Relaxed structures from a DFT study of the intrinsic stacking fault on (111) in a random zinc-blende ZnSe0.75S0.25 alloy

They can include metastable forms and reference structures, such as a clean host or a free molecule. Learned potentials proposed many of the starting structures, and made any amorphous part.

The alloy (18 S, 54 Se and 72 Zn atoms), relaxed in r2SCAN:
144
Lattice="11.8717 -6.8541 0 0 13.7083 0 1.9786 1.1424 19.4078" pbc="T T T"
Zn 7.925 -2.187 0.351
Zn 6.035 1.109 0.404
Zn 9.885 1.05 0.44
Zn 2.007 1.232 0.378
Zn 3.908 4.509 0.365
Zn 0.054 4.604 0.425
Zn 7.923 4.566 0.417
Zn 11.86 4.569 0.398
Zn 5.917 8.011 0.39
Zn 9.893 8.025 0.408
Zn 3.946 11.421 0.381
Zn 1.885 7.944 0.461
Se 7.949 -2.25 2.796
S 11.868 -2.238 2.789
S 9.911 1.106 2.806
Se 1.988 1.182 2.826
Se 11.859 4.533 2.841
Se 3.92 4.568 2.813
S 1.914 7.966 2.814
Se 5.898 8.005 2.827
Se 9.908 8.014 2.848
Se 3.946 11.398 2.821
Se 5.989 1.143 2.859
Se 7.947 4.536 2.863
Zn 11.88 -4.446 3.604
Zn 9.96 -1.105 3.596
Zn 11.845 2.192 3.584
Zn 1.902 5.743 3.575
Zn 5.933 5.696 3.623
Zn 3.834 9.081 3.61
Zn 7.901 9.165 3.631
Zn 1.97 12.573 3.633
Zn 5.942 -1.167 3.663
Zn 8.03 2.22 3.707
Zn 3.986 2.291 3.705
Zn 9.909 5.722 3.725
Se 11.81 2.287 6.046
Se 1.975 5.699 6.028
Se 11.884 -4.571 6.053
Se 5.937 -1.126 6.109
Se 9.871 -1.111 6.065
S 4.004 2.284 6.054
S 7.946 2.288 6.07
Se 5.97 5.672 6.067
S 9.89 5.701 6.074
Se 3.924 9.133 6.067
Se 7.929 9.134 6.08
Se 1.971 12.58 6.084
Zn 2.07 1.198 6.837
Zn 5.971 1.232 6.814
Zn 3.962 4.498 6.825
Zn 8.002 4.521 6.83
Zn 11.853 -2.276 6.885
Zn 11.804 4.604 6.86
Zn 9.905 7.912 6.867
Zn 1.927 7.993 6.891
Zn 5.929 7.981 6.878
Zn 7.92 -2.293 6.968
Zn 9.823 1.176 6.96
Zn 3.947 11.423 6.954
S 7.91 -2.28 9.323
Se 11.822 -2.26 9.322
Se 2.005 1.129 9.288
Se 5.973 1.123 9.271
S 9.872 1.126 9.321
Se 7.952 4.548 9.294
Se 11.862 4.542 9.319
Se 3.951 4.57 9.278
Se 1.931 8.029 9.333
Se 5.95 8.049 9.324
Se 9.878 7.985 9.327
S 3.987 11.421 9.304
Zn 5.947 -1.207 10.048
Zn 11.878 -4.573 10.111
Zn 9.794 -1.098 10.09
Zn 7.975 2.243 10.117
Zn 3.991 2.279 10.115
Zn 1.967 5.721 10.12
Zn 5.949 5.721 10.087
Zn 3.939 9.21 10.087
Zn 2.051 12.509 10.065
Zn 11.764 2.244 10.181
Zn 9.906 5.704 10.221
Zn 7.938 9.23 10.169
Se 5.972 -1.16 12.509
Se 9.874 -1.132 12.547
Se 3.963 2.277 12.547
S 11.82 2.306 12.541
Se 5.971 5.74 12.531
Se 3.957 9.146 12.531
S 7.949 9.143 12.526
Se 1.955 12.523 12.511
Se 11.836 -4.584 12.555
Se 7.957 2.301 12.567
Se 1.952 5.735 12.557
S 9.891 5.69 12.565
Zn 3.956 -0.046 13.328
Zn 11.843 0.1 13.342
Zn 11.812 6.803 13.309
Zn 7.998 6.905 13.274
Zn 1.902 10.212 13.319
Zn 6.012 10.232 13.304
Zn 9.833 -3.442 13.384
Zn 7.919 0.019 13.44
Zn 1.964 3.425 13.359
Zn 5.949 3.446 13.358
Zn 9.947 3.471 13.392
Zn 3.961 6.854 13.364
S 9.877 -3.399 15.739
Se 7.946 6.871 15.727
Se 5.987 10.292 15.744
Se 3.989 -0.019 15.766
S 7.955 0.02 15.789
Se 11.824 0.031 15.795
Se 1.967 3.43 15.796
Se 5.954 3.424 15.8
S 9.888 3.406 15.754
Se 3.935 6.849 15.819
Se 11.842 6.833 15.758
Se 1.934 10.24 15.772
Zn 11.794 -2.304 16.534
Zn 7.99 -2.223 16.512
Zn 8.001 4.554 16.529
Zn 9.894 8.099 16.539
Zn 1.979 1.115 16.566
Zn 6.022 1.096 16.556
Zn 9.832 1.202 16.609
Zn 11.785 4.519 16.568
Zn 5.948 7.997 16.58
Zn 3.95 11.384 16.554
Zn 3.958 4.561 16.682
Zn 1.95 7.978 16.714
Se 7.938 -2.253 18.957
Se 11.892 -2.241 18.987
Se 1.998 1.162 19.007
Se 5.972 1.164 19
S 9.919 1.168 18.979
Se 11.862 4.506 19.011
S 3.933 4.595 19.028
Se 7.926 4.553 18.98
Se 5.89 7.982 19.021
Se 9.893 8.011 18.986
Se 3.94 11.377 19.002
S 1.951 7.972 19.069

The alloy (18 S, 54 Se and 72 Zn atoms), relaxed in r2SCAN:
144
Lattice="11.8717 -6.8541 0 0 13.7083 0 -1.9786 1.1424 19.4081" pbc="T T T"
Zn 9.893 -5.685 0.412
Zn 7.918 -2.187 0.352
Zn 6.032 1.11 0.397
Zn 9.882 1.056 0.441
Zn 2.01 1.231 0.384
Zn 3.907 4.505 0.37
Zn 0.057 4.602 0.417
Zn 7.924 4.57 0.419
Zn 5.914 8.009 0.382
Zn -0.014 11.427 0.398
Zn 3.944 11.421 0.382
Zn 1.883 7.942 0.462
Se 7.938 -2.249 2.797
Se 5.981 1.146 2.85
S 9.91 1.117 2.807
Se 1.998 1.18 2.835
S 0.007 4.615 2.778
Se 3.921 4.56 2.819
S 1.916 7.965 2.816
Se 5.895 8 2.817
Se -0.012 11.391 2.841
Se 3.945 11.4 2.822
Se 9.912 -5.701 2.852
Se 7.95 4.54 2.866
Zn 7.897 -4.553 3.618
Zn 9.967 -1.106 3.56
Zn 0.015 2.408 3.594
Zn 1.909 5.742 3.58
Zn 5.931 5.694 3.62
Zn -0.02 9.055 3.587
Zn 3.838 9.082 3.605
Zn 1.967 12.57 3.643
Zn 5.932 -1.153 3.667
Zn 8.011 2.221 3.702
Zn 3.993 2.289 3.733
Zn 9.913 5.714 3.744
Se 9.888 -1.116 6.016
Se 0.021 2.285 6.042
Se 1.989 5.701 6.036
Se 1.969 -1.131 6.095
Se 5.914 -1.1 6.115
S 4.016 2.282 6.088
S 7.904 2.288 6.065
Se 5.965 5.669 6.064
S 9.894 5.68 6.097
Se 3.938 9.14 6.061
Se 7.916 9.114 6.064
Se -0.044 9.153 6.05
Zn 2.074 1.199 6.84
Zn 7.982 4.513 6.839
Zn 9.909 7.913 6.838
Zn 7.917 -2.286 6.867
Zn 5.964 1.23 6.923
Zn 9.805 1.18 6.863
Zn 3.972 4.497 6.855
Zn -0.013 4.581 6.871
Zn 1.951 7.997 6.892
Zn 5.917 7.967 6.893
Zn -0.054 11.459 6.921
Zn 3.944 11.417 6.971
S 3.95 -2.28 9.325
Se 7.874 -2.264 9.31
Se 2.027 1.116 9.289
S 5.937 1.142 9.298
Se 9.843 1.179 9.312
Se 3.976 4.548 9.312
Se 7.922 4.532 9.306
Se -0.007 4.581 9.31
Se 5.911 7.996 9.344
Se 9.91 7.959 9.289
Se 1.989 8.051 9.333
S 0.023 11.427 9.281
Zn 1.983 12.493 10.049
Zn 7.922 -4.573 10.113
Zn 5.845 -1.089 10.065
Zn 9.874 -1.122 10.124
Zn 4.033 2.238 10.118
Zn 0.028 2.269 10.098
Zn 9.967 5.642 10.084
Zn 1.987 5.73 10.116
Zn -0.027 9.218 10.075
Zn 7.817 2.245 10.19
Zn 5.954 5.699 10.196
Zn 3.973 9.237 10.184
Se 5.916 -1.13 12.53
Se 0.003 2.276 12.537
S 7.863 2.306 12.546
S 5.938 5.689 12.549
Se 9.87 5.665 12.523
Se -0.005 9.148 12.522
S 3.988 9.145 12.536
Se 2.011 12.543 12.51
Se 9.862 -1.113 12.56
Se 4.004 2.298 12.567
Se 2.014 5.744 12.551
Se 7.879 9.127 12.556
Zn 7.879 0.099 13.345
Zn 9.817 3.355 13.326
Zn 7.852 6.804 13.306
Zn 4.05 6.904 13.275
Zn 2.048 10.229 13.309
Zn 0 13.664 13.33
Zn 9.881 -3.426 13.358
Zn 3.962 0.015 13.434
Zn 1.991 3.44 13.353
Zn 5.99 3.474 13.392
Zn -0.001 6.859 13.367
Zn 5.876 10.273 13.38
S 5.921 -3.396 15.737
Se 3.994 6.871 15.728
Se 2.029 10.289 15.748
Se 9.883 -3.423 15.795
Se 0.034 -0.019 15.768
S 4 0.018 15.784
Se 7.866 0.031 15.797
Se 2 3.422 15.796
S 5.933 3.407 15.753
Se 9.849 3.385 15.777
Se -0.023 6.85 15.821
Se 7.888 6.835 15.755
Zn 7.837 -2.304 16.537
Zn 4.033 -2.223 16.509
Zn 4.045 4.555 16.528
Zn 5.94 8.102 16.538
Zn 2.067 1.094 16.553
Zn 5.874 1.202 16.609
Zn 7.828 4.521 16.567
Zn 1.992 7.993 16.58
Zn 9.896 7.971 16.566
Zn -0.007 11.384 16.558
Zn 9.863 1.123 16.717
Zn 0.005 4.559 16.68
Se 9.915 -5.69 19.008
Se 3.976 -2.254 18.954
Se 7.932 -2.242 18.991
Se 2.013 1.162 18.997
S 5.96 1.169 18.98
Se 7.903 4.51 19.009
S -0.022 4.591 19.026
Se 3.969 4.555 18.98
Se 1.929 7.977 19.022
Se 5.936 8.013 18.985
Se -0.02 11.376 19.006
S 9.861 1.119 19.071

The alloy (18 S, 54 Se and 72 Zn atoms), relaxed in r2SCAN:
144
Lattice="11.8717 -6.8541 0 0 13.7083 0 0 -2.2847 19.4079" pbc="T T T"
Zn 7.924 -2.191 0.347
Zn 9.89 -5.681 0.417
Zn 3.946 -2.293 0.387
Zn 6.032 1.108 0.396
Zn 9.884 1.051 0.442
Zn 2.008 1.233 0.372
Zn 3.907 4.509 0.374
Zn 0.058 4.604 0.423
Zn 7.919 4.568 0.414
Zn 11.855 4.566 0.396
Zn 5.917 8.011 0.388
Zn 1.885 7.942 0.461
Se 3.949 -2.319 2.828
Se 7.947 -2.258 2.791
Se 5.982 1.148 2.848
S 9.914 1.109 2.808
Se 1.991 1.192 2.819
Se 11.854 4.53 2.838
S 0.005 4.619 2.786
Se 3.919 4.573 2.825
S 1.919 7.962 2.815
Se 5.899 8.005 2.826
Se 9.901 -5.689 2.859
Se 7.94 4.544 2.859
Zn 1.967 -1.128 3.606
Zn 9.96 -1.111 3.576
Zn 11.857 2.19 3.59
Zn 0.008 2.412 3.599
Zn 1.903 5.747 3.595
Zn 5.931 5.704 3.633
Zn 3.838 9.067 3.622
Zn 7.889 -4.545 3.653
Zn 5.949 -1.159 3.651
Zn 8.023 2.226 3.688
Zn 3.987 2.296 3.716
Zn 9.905 5.721 3.724
Se 1.969 -1.111 6.049
Se 9.869 -1.127 6.038
Se 0.012 2.292 6.047
S 7.932 2.299 6.047
Se 7.901 -4.578 6.108
Se 5.952 -1.11 6.094
S 4.008 2.293 6.067
Se 11.839 2.275 6.054
Se 1.976 5.703 6.055
Se 5.969 5.683 6.08
S 9.883 5.695 6.073
Se 3.933 9.106 6.081
Zn 9.903 -5.792 6.845
Zn 2.07 1.206 6.829
Zn 5.974 1.236 6.833
Zn 3.97 4.505 6.85
Zn 7.99 4.517 6.837
Zn 11.815 4.607 6.83
Zn 3.95 -2.284 6.864
Zn 11.843 -2.27 6.894
Zn 9.809 1.169 6.876
Zn 7.921 -2.283 6.976
Zn 1.946 7.985 6.966
Zn 5.922 7.965 6.97
Se 9.855 -5.705 9.294
Se 3.989 -2.326 9.307
S 7.911 -2.307 9.334
Se 11.828 -2.248 9.335
Se 5.967 1.146 9.297
Se 9.877 1.114 9.329
Se 1.994 1.161 9.281
Se 3.972 4.617 9.304
Se 7.908 4.562 9.306
S 1.999 7.993 9.311
S 5.924 7.996 9.325
Se 0.005 11.402 9.282
Zn 11.863 -4.562 10.106
Zn 7.826 -4.541 10.075
Zn 6.003 -1.178 10.094
Zn 1.998 -1.146 10.091
Zn 3.975 2.309 10.119
Zn 9.895 5.707 10.126
Zn 1.966 5.779 10.085
Zn 0.064 9.08 10.073
Zn 3.963 9.057 10.071
Zn 9.793 -1.183 10.194
Zn 7.926 2.29 10.222
Zn 5.961 5.794 10.156
Se 7.899 -4.564 12.537
Se 11.842 -4.548 12.548
Se 1.978 -1.149 12.532
Se 11.848 2.241 12.518
Se 1.982 5.716 12.529
S 5.971 5.711 12.518
Se 3.993 9.113 12.525
Se 5.981 -1.124 12.552
S 9.844 -1.121 12.55
Se 3.992 2.316 12.552
S 7.913 2.266 12.566
Se 9.854 5.696 12.563
Zn 9.864 -3.332 13.34
Zn 11.8 -0.071 13.323
Zn 9.833 3.375 13.313
Zn 6.023 3.48 13.281
Zn 4.037 6.796 13.31
Zn 1.977 10.24 13.328
Zn 11.858 -6.855 13.359
Zn 5.946 -3.405 13.43
Zn 3.968 0.011 13.35
Zn 7.966 0.045 13.391
Zn 1.974 3.426 13.367
Zn 7.85 6.839 13.383
Se 5.969 3.447 15.732
Se 4.01 6.863 15.748
S 7.898 6.885 15.738
Se 11.861 -6.85 15.796
S 5.98 -3.405 15.782
Se 9.846 -3.396 15.794
Se 3.976 -0.005 15.794
S 7.909 -0.02 15.752
Se 11.829 -0.04 15.775
Se 1.955 3.424 15.82
Se 9.865 3.408 15.761
Se 2.01 10.265 15.767
Zn 9.816 -5.73 16.534
Zn 6.02 1.128 16.526
Zn 7.917 4.676 16.541
Zn 6.012 8.061 16.508
Zn 4.046 -2.333 16.553
Zn 7.854 -2.224 16.608
Zn 9.805 1.092 16.567
Zn 3.969 4.568 16.584
Zn 1.973 7.959 16.555
Zn 0 11.399 16.57
Zn 11.842 -2.302 16.716
Zn 1.983 1.134 16.679
Se 9.916 -5.67 18.987
Se 3.991 -2.27 18.998
S 7.94 -2.26 18.979
Se 5.943 1.126 18.978
Se 9.878 1.078 19.009
S 1.958 1.168 19.025
Se 3.912 4.553 19.025
Se 7.915 4.586 18.987
Se 1.96 7.948 19.005
Se 5.958 8.027 18.954
Se 0.017 11.443 19.012
S 11.843 -2.309 19.07

The alloy (18 S, 54 Se and 72 Zn atoms), relaxed in r2SCAN:
144
Lattice="11.8717 -6.8541 0 0 13.7083 0 -1.9786 1.1424 19.408" pbc="T T T"
Zn 9.889 -5.683 0.414
Zn 7.925 -2.188 0.351
Zn 6.034 1.108 0.4
Zn 9.887 1.058 0.442
Zn 2.007 1.229 0.377
Zn 3.908 4.502 0.358
Zn 0.057 4.603 0.421
Zn 7.921 4.564 0.417
Zn 5.912 8.007 0.394
Zn -0.014 11.428 0.392
Zn 3.948 11.42 0.396
Zn 1.889 7.944 0.462
Se 7.95 -2.25 2.795
S 9.92 1.121 2.807
Se 1.985 1.179 2.826
S 0.005 4.619 2.784
Se 3.919 4.557 2.806
S 1.925 7.968 2.816
Se 5.891 7.999 2.831
Se -0.023 11.395 2.834
Se 3.951 11.4 2.837
Se 9.898 -5.692 2.855
Se 5.983 1.142 2.853
Se 7.939 4.531 2.863
Zn 7.887 -4.545 3.632
Zn 9.968 -1.097 3.568
Zn 0.004 2.409 3.59
Zn 1.915 5.743 3.57
Zn 5.924 5.687 3.617
Zn -0.006 9.061 3.58
Zn 3.839 9.084 3.622
Zn 1.96 12.569 3.625
Zn 5.952 -1.159 3.664
Zn 8.019 2.212 3.697
Zn 3.982 2.284 3.707
Zn 9.895 5.721 3.721
Se 9.882 -1.103 6.023
Se 0.012 2.288 6.033
Se 1.994 5.694 6.019
Se -0.02 9.163 6.037
Se 1.964 -1.133 6.069
Se 5.957 -1.116 6.107
S 3.998 2.281 6.053
S 7.928 2.276 6.057
Se 5.95 5.656 6.056
S 9.872 5.687 6.065
Se 3.939 9.138 6.08
Se 7.898 9.131 6.077
Zn 3.948 0.078 6.839
Zn 5.962 3.331 6.824
Zn 2.066 3.378 6.825
Zn 9.817 3.452 6.822
Zn 7.962 6.802 6.844
Zn -0.087 13.67 6.822
Zn 9.896 -3.401 6.851
Zn 7.933 0.094 6.937
Zn 3.978 6.836 6.892
Zn 0.013 6.858 6.852
Zn 5.921 -3.419 6.965
Zn 1.968 10.286 6.96
S 5.905 -3.397 9.319
Se 9.849 -3.395 9.295
Se 3.979 -0.023 9.285
S 7.902 0.014 9.303
Se 1.998 3.414 9.276
Se 5.962 3.39 9.296
Se 9.882 3.394 9.281
Se -0.003 6.873 9.287
Se 3.979 6.897 9.343
Se 7.891 6.863 9.297
S 2.018 10.278 9.318
Se -0.006 13.68 9.275
Zn 6.003 -1.164 10.066
Zn 9.827 -1.075 10.081
Zn -0.019 2.285 10.086
Zn 3.97 2.259 10.145
Zn 1.978 5.713 10.106
Zn 9.872 5.696 10.112
Zn 0.08 9.187 10.069
Zn 3.974 9.231 10.15
Zn 7.818 9.184 10.081
Zn 1.993 12.5 10.078
Zn 7.918 2.203 10.184
Zn 5.94 5.679 10.189
Se 2.016 -1.16 12.535
Se 5.945 -1.14 12.538
Se 9.859 -1.105 12.532
Se -0.009 2.28 12.531
S 7.89 2.299 12.544
Se 2.006 5.734 12.548
S 5.934 5.681 12.546
Se 9.857 5.673 12.55
Se 0.018 9.144 12.521
S 3.991 9.143 12.517
Se 7.854 9.128 12.534
Se 3.995 2.304 12.589
Zn 9.86 -3.421 13.333
Zn 9.836 3.353 13.327
Zn 7.835 6.811 13.313
Zn 4.042 6.901 13.264
Zn 2.062 10.228 13.315
Zn -0.004 13.672 13.336
Zn 3.979 0.012 13.431
Zn 7.895 0.099 13.361
Zn 1.975 3.438 13.368
Zn 6.004 3.467 13.38
Zn -0.004 6.855 13.364
Zn 5.869 10.269 13.393
S 5.915 -3.399 15.746
S 5.938 3.405 15.745
Se 3.99 6.87 15.719
Se 9.875 -3.42 15.775
Se 0.032 -0.015 15.773
S 4.007 0.017 15.785
Se 7.87 0.032 15.807
Se 1.994 3.421 15.805
Se 9.857 3.387 15.779
Se -0.027 6.849 15.818
Se 7.879 6.842 15.759
Se 2.032 10.289 15.753
Zn 7.836 -2.306 16.536
Zn 4.032 -2.221 16.519
Zn 4.047 4.553 16.518
Zn 5.93 8.1 16.546
Zn 2.071 1.091 16.556
Zn 5.877 1.205 16.612
Zn 7.83 4.522 16.561
Zn 1.991 7.991 16.577
Zn 9.89 7.978 16.561
Zn -0.003 11.388 16.561
Zn 9.867 1.127 16.723
Zn -0.006 4.558 16.676
Se 9.91 -5.687 19.003
Se 3.979 -2.255 18.964
Se 7.936 -2.243 18.988
Se 2.015 1.158 19.001
S 5.965 1.169 18.982
Se 3.97 4.55 18.971
Se 7.904 4.509 19.004
S -0.026 4.59 19.022
Se 1.932 7.976 19.019
Se 5.932 8.01 18.992
Se -0.015 11.379 19.011
S 9.867 1.12 19.075

The alloy (18 S, 54 Se and 72 Zn atoms), relaxed in r2SCAN:
144
Lattice="11.8717 -6.8541 0 0 13.7083 0 0 -2.2847 19.4078" pbc="T T T"
Zn 7.925 -2.188 0.349
Zn 9.889 -5.68 0.411
Zn 3.948 -2.287 0.395
Zn 6.035 1.108 0.402
Zn 9.887 1.056 0.443
Zn 2.004 1.232 0.382
Zn 3.907 4.507 0.361
Zn 0.057 4.605 0.417
Zn 7.919 4.564 0.417
Zn 11.856 4.572 0.393
Zn 5.914 8.011 0.394
Zn 1.888 7.945 0.46
Se 3.952 -2.307 2.836
Se 7.951 -2.251 2.794
S 9.919 1.117 2.809
Se 1.984 1.182 2.83
Se 11.851 4.536 2.835
S 0.005 4.618 2.78
Se 3.919 4.559 2.809
S 1.926 7.968 2.814
Se 5.895 7.999 2.832
Se 9.9 -5.695 2.852
Se 5.984 1.143 2.854
Se 7.941 4.526 2.863
Zn 7.893 -4.545 3.632
Zn 1.96 -1.138 3.622
Zn 9.969 -1.1 3.568
Zn 11.864 2.201 3.581
Zn 0.001 2.41 3.592
Zn 1.912 5.744 3.569
Zn 5.927 5.686 3.614
Zn 3.841 9.083 3.619
Zn 5.955 -1.158 3.665
Zn 8.02 2.209 3.703
Zn 3.984 2.285 3.709
Zn 9.896 5.719 3.719
Se 9.883 -1.104 6.025
Se 0.004 2.293 6.036
Se 11.844 2.3 6.039
Se 1.985 5.697 6.019
Se 7.908 -4.574 6.076
Se 1.961 -1.127 6.065
Se 5.961 -1.109 6.107
S 3.999 2.282 6.055
S 7.929 2.272 6.064
Se 5.954 5.654 6.053
S 9.871 5.687 6.063
Se 3.941 9.14 6.075
Zn 11.78 -6.888 6.82
Zn 3.948 0.076 6.84
Zn 5.965 3.331 6.828
Zn 2.063 3.378 6.815
Zn 9.815 3.454 6.825
Zn 7.963 6.806 6.842
Zn 5.931 -3.416 6.95
Zn 9.896 -3.391 6.876
Zn 7.943 0.088 6.948
Zn 3.977 6.831 6.876
Zn 0.005 6.853 6.876
Zn 1.96 10.287 6.937
Se 11.855 -6.874 9.273
S 5.921 -3.396 9.3
Se 9.847 -3.379 9.326
Se 3.982 -0.033 9.286
S 7.922 0.001 9.318
Se 11.854 0.008 9.316
Se 1.99 3.413 9.263
Se 5.972 3.391 9.301
Se 9.881 3.405 9.285
Se 3.977 6.884 9.324
Se 7.893 6.875 9.294
S 2.003 10.278 9.29
Zn 11.851 -4.565 10.096
Zn 7.818 -4.522 10.102
Zn 1.978 -1.213 10.058
Zn 6.016 -1.171 10.062
Zn 3.962 2.261 10.117
Zn 1.982 5.707 10.104
Zn 9.864 5.707 10.123
Zn 0.077 9.187 10.067
Zn 3.973 9.235 10.068
Zn 9.826 -1.077 10.183
Zn 7.928 2.19 10.183
Zn 5.948 5.693 10.182
Se 11.841 -4.544 12.542
Se 1.973 -1.155 12.511
Se 5.988 -1.126 12.533
S 9.855 -1.1 12.545
S 7.917 2.248 12.541
Se 11.854 2.262 12.518
Se 1.983 5.702 12.547
S 5.968 5.689 12.539
Se 3.995 9.143 12.527
Se 7.894 -4.562 12.561
Se 3.986 2.306 12.554
Se 9.843 5.695 12.563
Zn 11.854 -6.857 13.345
Zn 9.866 -3.318 13.332
Zn 11.809 -0.054 13.32
Zn 3.968 -0.003 13.338
Zn 9.826 3.371 13.31
Zn 6.026 3.454 13.282
Zn 4.037 6.807 13.292
Zn 1.977 10.253 13.348
Zn 5.946 -3.393 13.448
Zn 7.969 0.042 13.391
Zn 1.973 3.414 13.385
Zn 7.843 6.835 13.393
Se 5.971 3.437 15.732
Se 4.011 6.868 15.738
S 7.896 6.882 15.747
Se 11.86 -6.852 15.784
S 5.98 -3.403 15.796
Se 9.849 -3.392 15.789
Se 3.975 -0.012 15.784
S 7.909 -0.024 15.75
Se 11.833 -0.036 15.774
Se 1.955 3.418 15.832
Se 9.859 3.406 15.758
Se 2.01 10.266 15.78
Zn 9.817 -5.728 16.528
Zn 6.018 1.119 16.525
Zn 7.914 4.672 16.545
Zn 6.01 8.061 16.515
Zn 4.045 -2.331 16.563
Zn 7.859 -2.225 16.613
Zn 9.805 1.091 16.564
Zn 11.866 4.546 16.566
Zn 3.973 4.572 16.575
Zn 1.976 7.959 16.56
Zn 11.842 -2.299 16.716
Zn 1.982 1.124 16.677
Se 9.915 -5.667 18.982
Se 3.991 -2.265 19.006
S 7.943 -2.258 18.983
Se 5.944 1.123 18.975
Se 9.88 1.081 19.006
S 1.955 1.163 19.023
Se 3.912 4.555 19.018
Se 7.912 4.583 18.991
Se 1.963 7.953 19.009
Se 5.957 8.029 18.961
Se 0.016 11.447 19.007
S 11.844 -2.305 19.071

The alloy (18 S, 54 Se and 72 Zn atoms), relaxed in r2SCAN:
144
Lattice="11.8717 -6.8541 0 0 13.7083 0 1.9786 1.1424 19.4077" pbc="T T T"
Zn 7.924 -2.188 0.353
Zn 6.034 1.108 0.402
Zn 9.888 1.055 0.441
Zn 2.002 1.231 0.379
Zn 3.908 4.505 0.363
Zn 0.055 4.601 0.416
Zn 7.921 4.565 0.415
Zn 11.854 4.572 0.395
Zn 5.913 8.009 0.394
Zn 9.888 8.026 0.41
Zn 3.946 11.423 0.396
Zn 1.888 7.944 0.463
Se 7.953 -2.249 2.798
S 11.877 -2.24 2.779
S 9.922 1.116 2.806
Se 1.981 1.18 2.828
Se 11.849 4.539 2.837
Se 3.922 4.561 2.811
S 1.927 7.969 2.816
Se 5.892 8.003 2.832
Se 3.949 11.406 2.836
Se 5.987 1.145 2.855
Se 7.943 4.531 2.861
Se 9.899 8.015 2.852
Zn 11.873 -4.447 3.596
Zn 9.975 -1.1 3.57
Zn 11.865 2.202 3.578
Zn 1.91 5.742 3.566
Zn 5.932 5.691 3.616
Zn 3.84 9.09 3.622
Zn 7.89 9.164 3.631
Zn 1.957 12.571 3.631
Zn 5.952 -1.159 3.663
Zn 8.027 2.214 3.697
Zn 3.98 2.283 3.702
Zn 9.896 5.721 3.722
Se 11.876 -4.569 6.041
Se 9.894 -1.107 6.027
S 3.99 2.277 6.046
Se 11.843 2.303 6.036
Se 1.975 5.693 6.014
Se 5.955 -1.119 6.104
S 7.94 2.279 6.056
Se 5.964 5.662 6.055
S 9.872 5.688 6.067
Se 7.904 9.129 6.076
Se 3.939 9.15 6.079
Se 1.954 12.576 6.075
Zn 3.945 0.072 6.838
Zn 5.959 3.326 6.795
Zn 2.059 3.378 6.821
Zn 9.828 3.461 6.838
Zn 3.968 6.833 6.846
Zn 11.776 6.815 6.84
Zn 9.892 -3.401 6.868
Zn 11.88 0.014 6.885
Zn 7.94 0.087 6.913
Zn 7.977 6.81 6.864
Zn 1.95 10.282 6.954
Zn 5.936 10.285 6.97
Se 9.844 -3.391 9.315
Se 3.978 -0.041 9.284
S 7.917 0 9.273
Se 11.86 0.043 9.328
Se 1.983 3.418 9.273
Se 5.961 3.377 9.257
Se 9.904 3.419 9.304
Se 11.846 6.827 9.296
Se 3.959 6.886 9.286
Se 7.925 6.875 9.322
S 1.986 10.269 9.31
S 5.935 10.296 9.325
Zn 6.024 -1.167 10.047
Zn 11.845 -4.566 10.102
Zn 9.824 -1.076 10.11
Zn 7.933 2.193 10.109
Zn 3.963 2.258 10.109
Zn 1.978 5.717 10.108
Zn 5.933 5.686 10.083
Zn 3.964 9.224 10.055
Zn 1.977 12.488 10.064
Zn 11.941 2.345 10.173
Zn 9.876 5.694 10.217
Zn 7.84 9.182 10.168
Se 5.991 -1.155 12.513
Se 3.954 2.276 12.546
S 11.857 2.328 12.538
Se 5.963 5.726 12.532
Se 3.963 9.146 12.511
S 7.931 9.13 12.529
Se 1.948 12.524 12.516
Se 11.822 -4.582 12.55
Se 9.88 -1.125 12.566
Se 7.957 2.292 12.562
Se 1.952 5.735 12.551
S 9.887 5.689 12.564
Zn 3.96 -0.048 13.318
Zn 11.854 0.115 13.336
Zn 11.805 6.805 13.312
Zn 7.987 6.894 13.277
Zn 1.927 10.222 13.341
Zn 6.007 10.234 13.307
Zn 9.818 -3.443 13.38
Zn 1.954 3.425 13.358
Zn 5.946 3.433 13.361
Zn 9.957 3.467 13.375
Zn 3.96 6.854 13.361
Zn 7.924 0.022 13.462
S 9.872 -3.399 15.738
S 9.892 3.403 15.741
Se 7.945 6.868 15.729
Se 5.987 10.293 15.747
Se 3.99 -0.019 15.761
S 7.959 0.021 15.805
Se 11.829 0.037 15.792
Se 1.964 3.432 15.793
Se 5.955 3.421 15.8
Se 11.84 6.837 15.759
Se 3.936 6.851 15.815
Se 1.945 10.244 15.786
Zn 11.79 -2.301 16.529
Zn 7.99 -2.224 16.518
Zn 8.005 4.55 16.523
Zn 9.891 8.101 16.541
Zn 1.98 1.116 16.563
Zn 6.02 1.094 16.561
Zn 9.838 1.205 16.613
Zn 11.784 4.519 16.561
Zn 5.948 7.996 16.579
Zn 3.957 11.391 16.566
Zn 3.959 4.561 16.675
Zn 1.954 7.978 16.718
Se 7.934 -2.254 18.964
Se 11.889 -2.241 18.983
Se 1.994 1.164 19.004
Se 5.968 1.162 19.004
S 9.921 1.169 18.983
Se 7.925 4.55 18.975
Se 11.859 4.507 19.004
S 3.933 4.591 19.022
Se 5.889 7.979 19.021
Se 9.888 8.011 18.988
Se 3.941 11.38 19.013
S 1.952 7.973 19.072
